Relaxed crystal structures

LaRhCu (Imma), relaxed in revTPSS:
{"group": "Imma", "cell": {"a": 4.946, "b": 5.61, "c": 7.686}, "sites": [["La", "4e", 0, 0.25, 0.6229], ["Rh", "4a", 0, 0, 0], ["Cu", "4c", 0.25, 0.25, 0.25]]}

LaRhCu (Pnma), relaxed in revTPSS:
{"group": "Pnma", "cell": {"a": 7.033, "b": 4.005, "c": 8.11}, "sites": [["La", "4c", 0.0365, 0.25, 0.6867], ["Rh", "4c", 0.2535, 0.25, 0.3782], ["Cu", "4c", 0.1195, 0.25, 0.0552]]}

TmRhZn (Pnma), relaxed in r2SCAN:
{"group": "Pnma", "cell": {"a": 6.822, "b": 3.954, "c": 7.983}, "sites": [["Tm", "4c", 0.0406, 0.25, 0.1829], ["Rh", "4c", 0.2531, 0.25, 0.8752], ["Zn", "4c", 0.1347, 0.25, 0.5629]]}
